Relaxed crystal structures

GaAl7O12 (R-3), relaxed in r2SCAN+rVV10:
{"group": "R-3", "cell": {"a": 9.562, "c": 13.031}, "sites": [["Ga", "6c", 0, 0, 0.1435], ["Al", "6c", 0, 0, 0.3512], ["Al", "18f", 0.0017, 0.5011, 0.1475], ["Al", "18f", 0.0024, 0.5004, 0.3514], ["O", "18f", 0.0005, 0.3471, 0.7513], ["O", "18f", 0.0026, 0.1566, 0.2522], ["O", "18f", 0.0138, 0.179, 0.5833], ["O", "18f", 0.0138, 0.8276, 0.0815]]}

Ba3Ga4O9 (P-1), relaxed in r2SCAN+rVV10:
{"group": "P-1", "cell": {"a": 6.995, "b": 8.251, "c": 9.911, "alpha": 85.52, "beta": 74.37, "gamma": 73.51}, "sites": [["Ba", "2i", 0.0539, 0.0557, 0.187], ["Ba", "2i", 0.1795, 0.5626, 0.1568], ["Ba", "2i", 0.2934, 0.2198, 0.4664], ["Ga", "2i", 0.2584, 0.7342, 0.4319], ["Ga", "2i", 0.3312, 0.5587, 0.7269], ["Ga", "2i", 0.4062, 0.1799, 0.8023], ["Ga", "2i", 0.4347, 0.817, 0.9127], ["O", "2i", 0.0339, 0.8013, 0.3621], ["O", "2i", 0.1879, 0.7188, 0.6235], ["O", "2i", 0.2203, 0.3787, 0.7712], ["O", "2i", 0.2617, 0.0302, 0.8897], ["O", "2i", 0.282, 0.6722, 0.8921], ["O", "2i", 0.3053, 0.235, 0.1971], ["O", "2i", 0.3915, 0.5145, 0.3617], ["O", "2i", 0.4137, 0.7902, 0.1028], ["O", "2i", 0.4265, 0.8828, 0.3791]]}

Ga4SnO8 (C2/m), relaxed in r2SCAN+rVV10:
{"group": "C2/m", "cell": {"a": 12.068, "b": 3.089, "c": 9.576, "beta": 123.48}, "sites": [["Ga", "4i", 0.2393, 0, 0.6327], ["Ga", "4i", 0.4638, 0, 0.2918], ["Sn", "2a", 0, 0, 0], ["O", "4i", 0.1044, 0, 0.6833], ["O", "4i", 0.1714, 0, 0.2287], ["O", "4i", 0.3548, 0, 0.5402], ["O", "4i", 0.4351, 0, 0.0815]]}

Ga2MoO6 (P42/mnm), relaxed in r2SCAN+rVV10:
{"group": "P4_2/mnm", "cell": {"a": 4.566, "c": 8.842}, "sites": [["Ga", "4e", 0, 0, 0.3362], ["Mo", "2a", 0, 0, 0], ["O", "4f", 0.2986, 0.2986, 0], ["O", "8j", 0.3037, 0.3037, 0.3391]]}
